Relaxed surfaces of PbLiB5O10 (P21/c)

Miller indices refer to the conventional cell with roughly a = 8.5 Å, b = 7.6 Å, c = 12.2 Å, beta = 129.8°. A slab's termination, or an adsorbate's site, needn't be the most stable one. Unless it was free, the lattice is the bulk crystal's, which may come from another functional.

A (010) slab (40 B, 8 Li, 80 O and 8 Pb atoms), relaxed in r2SCAN with the first 70 atoms held:
136
Lattice="8.4251 0 0 0.7292 9.2694 0 0 0 31.2194" pbc="T T F"
O 1.348 8.844 11.637
O 5.196 4.209 11.753
Pb 2.159 6.675 12.075
O 4.415 6.416 12.222
B 3.772 0.844 12.311
B 8.418 0.791 12.263
O 0.581 5.23 12.265
O 7.021 0.496 12.616
O 6.432 7.721 12.551
O 2.805 0.076 12.84
Li 1.209 3.359 12.752
B 6.091 4.373 12.8
O 4.215 1.983 12.937
O 6.788 3.21 13.08
B 5.528 6.778 13.138
O 0.796 1.361 13.308
B 7.224 8.6 13.386
O 6.26 5.512 13.482
O 2.894 3.758 13.823
B 1.93 0.669 13.918
O 8.358 7.908 13.997
B 3.626 2.491 14.167
O 2.367 6.06 14.225
O 4.939 7.287 14.368
B 3.063 4.896 14.505
O 6.35 9.194 14.465
Li 7.945 5.911 14.553
O 2.133 8.774 14.688
O 2.722 1.549 14.754
O 8.574 4.039 15.039
B 5.382 8.425 14.993
B 0.736 8.479 15.041
O 4.739 2.853 15.083
Pb 6.995 2.594 15.229
O 3.959 5.061 15.551
O 7.807 0.426 15.668
Pb 3.147 7.229 15.99
O 0.891 7.488 16.136
B 0.805 3.79 16.226
B 4.584 3.844 16.178
O 4.726 8.674 16.18
O 5.981 4.139 16.531
O 7.299 6.183 16.465
B 6.911 0.262 16.715
Li 3.368 1.276 16.667
O 1.772 4.559 16.755
O 0.362 2.652 16.851
O 6.214 1.425 16.994
B 8.203 7.126 17.053
O 3.781 3.273 17.222
B 6.507 5.304 17.301
O 7.472 8.393 17.396
O 1.683 0.877 17.738
B 2.647 3.965 17.833
O 5.373 5.996 17.912
B 0.951 2.143 18.082
O 2.94 7.844 18.14
O 8.792 6.618 18.283
O 7.382 4.711 18.379
B 2.243 9.008 18.419
Li 5.786 7.993 18.468
O 3.174 5.13 18.603
O 1.855 3.086 18.669
B 8.349 5.479 18.908
O 4.429 0.595 18.954
O 8.263 1.782 18.998
B 4.57 5.425 18.956
Pb 6.007 2.04 19.144
O 1.348 8.844 19.466
O 5.196 4.209 19.583
O 8.664 4.026 7.107
O 4.92 2.838 7.203
O 7.265 0.635 7.304
Pb 7.048 2.733 7.333
B 0.886 3.765 8.312
B 4.814 3.537 8.384
B 6.933 0.393 8.607
O 5.987 4.259 8.652
O 7.131 6.386 8.745
O 1.86 4.524 8.829
O 0.393 2.631 8.954
O 6.248 1.445 9.23
O 3.838 3.271 9.298
O 8.036 8.542 9.264
B 7.958 7.195 9.418
Li 3.472 1.376 9.523
B 6.436 5.372 9.519
O 1.675 0.83 9.879
B 2.654 3.994 9.942
O 5.313 5.986 10.126
B 0.966 2.112 10.204
O 3.022 7.852 10.442
O 7.37 4.731 10.532
O 8.721 6.67 10.465
B 2.267 8.962 10.61
O 1.915 3.04 10.752
O 3.156 5.069 10.805
Li 5.044 7.825 10.841
O 4.382 0.616 11.092
B 4.535 5.39 11.142
B 8.331 5.485 11.086
O 8.299 1.806 11.171
Pb 6.069 2.006 11.324
Pb 2.221 6.64 19.895
O 4.451 6.441 20.049
B 8.383 0.756 20.078
B 3.753 0.851 20.134
O 0.534 5.25 20.127
O 7.004 0.434 20.414
Li 0.467 3.191 20.378
O 6.492 7.675 20.467
B 6.115 4.327 20.61
O 2.793 0.096 20.688
O 4.144 2.035 20.754
O 6.869 3.217 20.777
B 5.544 6.746 21.016
O 0.736 1.352 21.093
O 6.252 5.465 21.34
B 7.231 8.629 21.277
B 1.859 0.737 21.701
Li 8.049 6.011 21.696
B 3.381 2.56 21.802
O 8.415 7.905 21.922
O 3.459 3.908 21.955
O 2.4 6.079 21.99
O 4.97 7.266 22.266
O 6.437 9.158 22.39
O 2.554 1.752 22.474
B 3.085 5.028 22.612
O 2.139 8.893 22.567
B 0.966 8.172 22.836
B 5.463 8.4 22.908
O 3.417 5.27 23.916
Pb 3.2 7.368 23.887
O 1.072 7.473 24.017
O 4.816 8.661 24.112

A (11-1) slab (40 B, 8 Li, 80 O and 8 Pb atoms), relaxed in r2SCAN:
136
Lattice="9.298 0 0 -0.6608 11.4823 0 0 0 26.3067" pbc="T T F"
O 7.239 6.808 7.134
O 3.455 9.997 7.35
Pb 2.013 8.529 7.599
Li 5.434 7.068 7.819
O -0.291 8.241 7.802
O 5.082 11.435 8.049
B 7.959 7.061 8.236
O 5.537 9.065 8.273
B -0.468 9.529 8.334
B 4.517 10.073 8.336
O 0.696 10.286 8.251
O -0.077 3.765 8.367
O 3.481 7.114 8.395
O 0.198 1.354 8.473
B 5.28 1.041 8.688
B 0.574 2.627 8.748
Li 7.753 0.471 8.756
O 7.698 9.988 8.88
O 6.142 2.04 8.985
B 0.228 4.949 9.02
O 8.673 6.007 8.961
O 5.599 5.378 9.142
O 4.007 1.127 9.322
O 3.486 4.253 9.296
B 6.572 9.038 9.253
O 7.198 7.703 9.387
O 1.707 2.694 9.54
Pb 1.682 0.34 9.735
B 3.216 7.456 9.689
O 3.962 10.132 9.754
B 4.57 4.809 9.851
O 1.297 5.022 9.866
O 1.98 8.086 9.875
B 2.291 3.948 10.037
B 6.52 2.09 10.395
O 7.503 1.066 10.63
O 6.084 9.43 10.573
B 4.152 1.361 10.705
O 7.003 3.408 10.744
Pb 6.822 5.943 10.748
O 4.066 7.284 10.716
B 4.833 9.955 10.769
O 1.051 9.948 11.096
O 4.749 4.861 11.236
B 1.514 8.536 11.197
O 5.285 1.803 11.257
O 0.341 0.301 11.445
O 3.027 1.01 11.42
B 8.153 3.597 11.451
O 2.596 3.8 11.485
O 0.316 7.691 11.526
B 8.443 1.18 11.699
O 8.985 2.585 11.77
O 8.41 4.924 11.756
Li 0.967 5.771 11.788
B 8.469 8.221 11.966
B 3.585 4.731 12.126
B 3.489 7.28 12.093
O 4.574 10.294 12.094
B 0.116 10.517 12.088
O 2.508 8.349 12.206
O 8.249 9.576 12.161
O 7.352 7.46 12.278
O 2.91 5.98 12.39
O 7.86 0.784 12.968
O 4.658 7.513 12.985
Pb 6.115 9.184 13.084
Li 2.777 10.059 13.112
Li 5.86 1.423 13.194
Pb 2.522 2.298 13.223
O 3.979 3.969 13.322
O 0.778 10.698 13.339
O 5.727 5.502 13.917
O 1.285 4.022 14.028
O 0.389 1.906 14.145
O 6.129 3.133 14.101
B 8.521 0.965 14.219
O 4.063 1.188 14.212
B 5.148 4.202 14.213
B 5.052 6.751 14.18
B 0.169 3.261 14.341
Li 7.671 5.712 14.518
O -0.347 8.897 14.537
O 0.227 6.558 14.551
B 0.195 10.303 14.608
O 8.321 3.791 14.78
O 6.041 7.682 14.822
B 0.485 7.885 14.856
O 5.611 10.472 14.887
O 8.296 11.181 14.862
O 3.352 9.679 15.05
B 7.123 2.947 15.11
O 3.889 6.622 15.071
O 7.586 1.535 15.211
B 3.804 1.528 15.538
O 4.572 4.198 15.591
Pb 1.815 5.539 15.558
O 1.634 8.074 15.563
B 4.485 10.122 15.602
O 2.553 2.052 15.734
O 1.134 10.416 15.677
B 2.117 9.392 15.911
B 6.346 7.535 16.27
O 6.657 3.397 16.432
O 7.34 6.461 16.441
B 4.067 6.674 16.456
O 4.676 1.35 16.553
B 5.421 4.027 16.618
Pb 6.955 11.142 16.572
O 6.93 8.789 16.766
O 1.439 3.779 16.92
O 5.151 7.229 17.011
O 4.631 10.356 16.984
B 2.065 2.444 17.054
O 3.039 6.104 17.165
O -0.035 5.475 17.346
B 8.409 6.533 17.286
O 2.495 9.443 17.322
O 0.94 1.494 17.427
B 8.064 8.855 17.559
B 3.357 10.442 17.619
Li 0.884 11.011 17.551
O 8.439 10.129 17.834
O 5.156 4.369 17.911
O 8.714 7.717 17.94
B 4.12 1.409 17.971
B 9.105 1.953 17.972
O 3.1 2.418 18.034
O 7.941 1.197 18.056
B 0.678 4.422 18.07
O 3.555 0.047 18.258
O 8.928 3.241 18.504
Li 3.203 4.415 18.488
Pb 6.624 2.953 18.708
O 5.182 1.486 18.956
O 1.399 4.675 19.173
